Relaxed structures: P-3m1 Nd2O2Se(0001) on P63/mmc MoTe2(0001)

3 cells of Nd2O2Se(0001) on 4 of MoTe2(0001), with [01-10] along [11-20]; the film is strained by +2.6% and +2.6% in the plane and −2.3% along its normal. The learned potential PET-MAD placed the film on the substrate, for up to three pairs of terminations. DFT then relaxed up to 6 Å on each side of the interface, with the rest of the substrate held and the rest of the film rigid, and the same atoms of each slab alone.

The interface (16 Mo, 18 Nd, 18 O, 9 Se and 32 Te atoms), relaxed in r2SCAN+rVV10:
93
Lattice="7.0916 0 0 -3.5458 6.1415 0 0 0 60.48" pbc="T T F"
Te 1.768 1.024 6.699
Te 5.314 1.024 6.699
Te -0.005 4.094 6.699
Te 3.541 4.094 6.699
Mo -0.007 2.048 8.489
Mo 3.539 2.048 8.489
Mo -1.78 5.119 8.489
Mo 1.766 5.119 8.489
Te 1.767 1.024 10.283
Te 5.313 1.024 10.283
Te -0.006 4.094 10.283
Te 3.54 4.094 10.283
Te 0 2.047 13.761
Te 3.546 2.047 13.761
Te -1.773 5.118 13.761
Te 1.773 5.118 13.761
Mo 1.773 1.024 15.556
Mo 5.319 1.024 15.556
Mo 0 4.094 15.556
Mo 3.546 4.094 15.556
Te 0 2.047 17.351
Te 3.546 2.047 17.351
Te -1.773 5.118 17.351
Te 1.773 5.118 17.351
Te 1.773 1.024 20.88
Te 5.319 1.024 20.88
Te 0 4.094 20.88
Te 3.546 4.094 20.88
Mo 0 2.047 22.676
Mo 3.546 2.047 22.676
Mo -1.773 5.118 22.676
Mo 1.773 5.118 22.676
Te 1.773 1.024 24.471
Te 5.319 1.024 24.471
Te 0 4.094 24.471
Te 3.546 4.094 24.471
Te 0.031 2.048 27.984
Te 3.577 2.049 27.984
Te -1.755 5.117 27.983
Te 1.793 5.119 27.984
Mo 1.811 1.02 29.774
Mo 5.348 1.022 29.777
Mo 0.018 4.101 29.776
Mo 3.563 4.095 29.782
Te 0.04 2.046 31.551
Te 3.581 2.051 31.577
Te -1.764 5.118 31.579
Te 1.792 5.117 31.578
O -0.3 2.046 34.683
O 3.265 4.097 34.661
O -0.28 6.135 34.653
Nd 4.434 2.047 35.188
Nd 0.903 4.106 35.196
Nd -2.645 6.126 35.195
Se 2.079 2.045 37.179
Se -1.467 4.097 37.181
Se 2.078 6.137 37.181
Nd 3.261 -0.001 39.17
Nd -0.285 2.046 39.17
Nd 3.261 4.093 39.17
O 4.443 2.046 39.749
O 0.898 4.093 39.749
O -2.648 6.14 39.749
O 3.259 0.001 41.494
O -0.287 2.049 41.494
O 3.259 4.096 41.494
Nd 0.897 0.001 42.073
Nd 4.443 2.048 42.073
Nd 0.897 4.095 42.073
Se 2.079 2.046 44.054
Se -1.467 4.093 44.054
Se 2.079 6.14 44.054
Nd -0.285 2.045 46.035
Nd 3.261 4.093 46.035
Nd -0.285 6.14 46.035
O 4.443 2.046 46.613
O 0.898 4.093 46.613
O -2.648 6.14 46.613
O 3.259 0.001 48.358
O -0.287 2.049 48.358
O 3.259 4.096 48.358
Nd 0.897 0.001 48.937
Nd 4.443 2.048 48.937
Nd 0.897 4.095 48.937
Se 5.625 0 51.009
Se 2.079 2.047 51.009
Se -1.467 4.094 51.009
Nd -0.287 2.042 53.08
Nd 3.259 4.089 53.08
Nd -0.287 6.137 53.08
O 4.443 2.042 53.619
O 0.897 4.089 53.619
O -2.649 6.136 53.619

The strained slab of P-3m1 Nd2O2Se(0001) alone (18 Nd, 18 O and 9 Se atoms), relaxed in r2SCAN+rVV10:
45
Lattice="7.0916 0 0 -3.5458 6.1415 0 0 0 33.6" pbc="T T F"
O -0.275 2.045 7.406
O 3.27 4.092 7.406
O -0.275 6.139 7.406
Nd 4.452 2.045 7.943
Nd 0.907 4.093 7.943
Nd -2.639 6.14 7.943
Se 2.089 2.045 9.941
Se -1.457 4.092 9.941
Se 2.089 6.139 9.941
Nd -0.276 2.045 11.932
Nd 3.27 4.092 11.932
Nd -0.276 6.139 11.932
O 4.453 2.044 12.517
O 0.907 4.091 12.517
O -2.639 6.138 12.517
O 3.269 0 14.262
O -0.277 2.047 14.262
O 3.269 4.094 14.262
Nd 4.452 2.046 14.841
Nd 0.907 4.093 14.841
Nd -2.639 6.14 14.841
Se 2.088 2.044 16.822
Se -1.458 4.091 16.822
Se 2.088 6.138 16.822
Nd -0.276 2.044 18.803
Nd 3.27 4.091 18.803
Nd -0.276 6.138 18.803
O 4.453 2.044 19.381
O 0.907 4.091 19.381
O -2.639 6.138 19.381
O 3.269 0 21.126
O -0.277 2.047 21.126
O 3.269 4.094 21.126
Nd 4.452 2.046 21.705
Nd 0.907 4.093 21.705
Nd -2.639 6.14 21.705
Se 2.088 2.045 23.777
Se -1.457 4.093 23.777
Se 2.088 6.14 23.777
Nd -0.278 2.041 25.848
Nd 3.268 4.088 25.848
Nd -0.278 6.135 25.848
O 4.452 2.04 26.387
O 0.907 4.087 26.387
O -2.639 6.135 26.387
